Relaxed surfaces of Sr2Cd15Mg2 (R-3m)

Miller indices refer to the conventional cell with roughly a = 10.3 Å, c = 14.5 Å. A slab's termination, or an adsorbate's site, needn't be the most stable one. Unless it was free, the lattice is the bulk crystal's, which may come from another functional.

A (0001) slab (45 Cd, 6 Mg and 6 Sr atoms), relaxed in r2SCAN with the first 19 atoms held:
57
Lattice="10.1576 0 0 -5.0788 8.7967 0 0 0 28.9481" pbc="T T F"
Mg 0 5.864 12.688
Cd 2.476 1.43 13.395
Cd 7.681 1.43 13.395
Cd 5.079 5.937 13.395
Cd 5.079 0 13.664
Cd -2.539 4.398 13.664
Cd 2.539 4.398 13.664
Cd 0 2.859 13.933
Cd -2.602 7.367 13.933
Cd 2.602 7.367 13.933
Mg 5.079 2.932 14.64
Sr 0 0 16.056
Cd 3.587 0.348 16.158
Cd 6.571 0.348 16.158
Cd 2.095 2.932 16.158
Cd 8.063 2.932 16.158
Cd 3.587 5.516 16.158
Cd 6.571 5.516 16.158
Sr 0 5.864 16.26
Mg 0 0 7.837
Cd 0 2.928 8.436
Cd -2.543 7.333 8.436
Cd 2.543 7.333 8.436
Cd 5.079 0.09 8.524
Cd 2.617 4.353 8.524
Cd 7.54 4.353 8.524
Cd 2.515 1.452 8.861
Cd 7.642 1.452 8.861
Cd 5.079 5.893 8.861
Mg 0 5.864 9.267
Sr 5.079 2.932 10.966
Cd -1.459 3.276 11.157
Cd 1.459 3.276 11.157
Cd -2.971 5.895 11.157
Cd 2.971 5.895 11.157
Cd -1.512 8.422 11.157
Cd 1.512 8.422 11.157
Sr 0 0 11.405
Mg 5.079 2.932 17.693
Cd 0 3.021 18.352
Cd -2.462 7.286 18.352
Cd 2.462 7.286 18.352
Cd 2.493 1.439 18.67
Cd 7.664 1.439 18.67
Cd 5.079 5.918 18.67
Cd -2.518 4.411 19.016
Cd 2.518 4.411 19.016
Cd 0 8.772 19.016
Mg 0 0 19.927
Sr 0 5.864 21.034
Sr 5.079 2.932 21.229
Cd -1.452 2.568 21.262
Cd 1.452 2.568 21.262
Cd -3.581 6.255 21.262
Cd 3.581 6.255 21.262
Cd -2.129 8.771 21.262
Cd 2.129 8.771 21.262

A (0001) slab (45 Cd, 6 Mg and 6 Sr atoms), relaxed in r2SCAN with the first 23 atoms held:
57
Lattice="10.1576 0 0 -5.0788 8.7967 0 0 0 29.6566" pbc="T T F"
Mg 5.079 2.932 11.981
Cd 0 3.005 12.688
Cd -2.476 7.294 12.688
Cd 2.476 7.294 12.688
Cd 2.539 1.466 12.957
Cd 7.618 1.466 12.957
Cd 5.079 5.864 12.957
Cd -2.476 4.435 13.226
Cd 2.476 4.435 13.226
Cd 0 8.724 13.226
Mg 0 0 13.933
Sr 0 5.864 15.349
Cd 2.984 0 15.451
Cd 7.174 0 15.451
Cd -1.492 2.584 15.451
Cd 1.492 2.584 15.451
Cd -3.587 6.213 15.451
Cd 3.587 6.213 15.451
Sr 5.079 2.932 15.553
Mg 0 0 16.969
Cd 5.079 0.073 17.676
Cd 2.602 4.362 17.676
Cd 7.555 4.362 17.676
Cd -2.494 4.425 7.728
Cd 2.494 4.425 7.728
Cd 0 8.744 7.728
Cd 2.497 1.442 7.751
Cd 7.66 1.442 7.751
Cd 5.079 5.913 7.751
Cd 0 2.928 8.158
Cd -2.543 7.333 8.158
Cd 2.543 7.333 8.158
Mg 5.079 2.932 8.601
Sr 0 0 10.315
Cd 3.615 0.351 10.44
Cd 6.543 0.351 10.44
Cd 2.111 2.955 10.44
Cd 8.047 2.955 10.44
Cd 3.575 5.491 10.44
Cd 6.583 5.491 10.44
Sr 0 5.864 10.43
Cd 0 2.932 17.969
Cd -2.54 7.331 17.969
Cd 2.54 7.331 17.969
Cd 2.568 1.483 18.39
Cd 7.589 1.483 18.39
Cd 5.079 5.831 18.39
Mg 0 5.864 18.786
Sr 5.079 2.932 20.333
Sr 0 0 20.514
Cd -1.478 3.34 20.589
Cd 1.478 3.34 20.589
Cd -2.925 5.846 20.589
Cd 2.925 5.846 20.589
Cd -1.447 8.407 20.589
Cd 1.447 8.407 20.589
Mg 0 5.864 21.671

A (01-15) slab (60 Cd, 8 Mg and 8 Sr atoms), relaxed in r2SCAN with the first 25 atoms held:
76
Lattice="10.1576 0 0 5.0788 15.4865 0 0 0 26.7129" pbc="T T F"
Cd 7.681 8.301 11.248
Cd 12.634 8.301 11.248
Cd 2.539 5.404 11.95
Cd 7.618 5.404 11.95
Cd 8.063 13.148 11.95
Cd 12.253 13.148 11.95
Cd 2.602 2.507 12.652
Cd 7.555 2.507 12.652
Cd 5.079 4.034 12.7
Sr 10.158 10.339 12.798
Cd 3.587 10.701 12.782
Cd 6.571 10.701 12.782
Mg 10.158 4.331 13.346
Cd 10.158 1.24 13.367
Mg 5.079 13.637 13.387
Sr 5.079 7.629 13.935
Cd 8.666 7.266 13.951
Cd 11.649 7.266 13.951
Cd 10.158 13.933 14.033
Cd 7.681 15.46 14.082
Cd 12.634 15.46 14.082
Cd 2.984 4.82 14.783
Cd 7.174 4.82 14.783
Cd 7.618 12.563 14.783
Cd 12.697 12.563 14.783
Mg 10.158 14.661 7.879
Cd 5.079 2.052 8.068
Cd 3.537 8.116 8.386
Cd 6.621 8.116 8.386
Cd 2.517 1.013 8.547
Cd 7.641 1.013 8.547
Sr 10.158 8.856 8.493
Cd 5.079 15.137 8.464
Cd 8.404 5.904 8.905
Cd 11.912 5.904 8.905
Cd 7.586 13.583 8.855
Cd 12.729 13.583 8.855
Cd 3.472 3.66 9.779
Cd 6.686 3.66 9.779
Cd 7.651 10.85 9.795
Cd 12.664 10.85 9.795
Cd 10.158 12.362 9.79
Sr 10.158 3.077 9.967
Mg 5.079 12.565 10.259
Mg 5.079 6.275 10.361
Cd 5.079 9.495 10.512
Cd 1.496 0.011 11.181
Cd 8.662 0.011 11.181
Sr 5.079 0.502 11.255
Cd 10.158 6.761 11.283
Cd 7.546 9.655 15.363
Cd 12.769 9.655 15.363
Sr 5.079 1.957 15.493
Cd 1.486 2.471 15.531
Cd 8.672 2.471 15.531
Cd 5.079 11.288 15.551
Cd 10.158 8.451 16.193
Mg 10.158 11.721 16.425
Mg 10.158 5.38 16.491
Sr 5.079 14.85 16.803
Cd 5.079 5.587 16.93
Cd 2.599 7.108 16.944
Cd 7.559 7.108 16.944
Cd 8.67 14.427 16.995
Cd 11.646 14.427 16.995
Cd 2.51 4.324 17.849
Cd 7.648 4.324 17.849
Cd 7.073 12.067 17.77
Cd 13.242 12.067 17.77
Cd 2.681 1.413 18.099
Cd 7.477 1.413 18.099
Cd 10.158 2.715 18.234
Sr 5.079 9.176 18.237
Cd 8.6 9.712 18.293
Cd 11.715 9.712 18.293
Mg 5.079 3.118 18.76
